Relaxed structures from a DFT study of gaseous CoF4; name: cobalt tetrafluoride

They can include metastable forms and fragments. An ion may have rearranged or come apart. Learned potentials proposed many of the starting structures.

The neutral form of CoF4 (1 Co and 4 F atoms, sextet), relaxed in ωB97X-D3(BJ):
5
pbc="F F F"
Co 0 0 0
F -0.335 1.32 -1.046
F -0.821 0.227 1.491
F 1.69 -0.087 0.287
F -0.534 -1.46 -0.732

The cation of CoF4 (1 Co and 4 F atoms, charge +1, septet), relaxed in ωB97X-D3(BJ):
5
pbc="F F F"
Co -0.266 -0.028 0.016
F -0.862 1.193 -0.974
F -0.59 0.086 1.662
F 1.823 0.326 -0.062
F -0.105 -1.576 -0.642

The anion of CoF4 (1 Co and 4 F atoms, charge -1, quintet), relaxed in ωB97X-D3(BJ):
5
pbc="F F F"
Co 0 0 0.001
F -0.382 1.318 -1.17
F -0.775 0.223 1.615
F 1.761 -0.056 0.385
F -0.604 -1.484 -0.83
